Relaxed point defects in Gd2PtAl6Ge4 (R-3m)

Each is one defect in a periodic cell, named by the atoms that it adds and removes. Nearby atoms may have rearranged, and its site needn't be the most stable one. Unless it was free, the lattice is the bulk crystal's, which may come from another functional.

One interstitial H atom (Al6Gd2Ge4HPt, net moment 14 μB), relaxed in r2SCAN with the lattice free:
14
Lattice="2.064 3.575 0 0.0001 4.7667 17.9965 -0.0001 -11.9166 -17.9965" pbc="T T T"
Gd 0.001 -9.498 -12.684
Al 0.001 -7.115 -9.751
Ge 0.001 -7.115 -7.051
Ge 0.001 -4.732 -3.494
Al 0.001 -7.115 -2.539
Al 0.001 -4.732 -0.799
Pt 0.001 -7.115 -0.018
Al 0.001 -2.348 0.795
Al 0.001 0.035 2.529
Ge 0.001 -2.348 3.452
H 0.001 0.035 5.174
Ge 0.001 0.035 7.531
Al 0.001 0.035 10.131
Gd 0.001 2.418 12.753
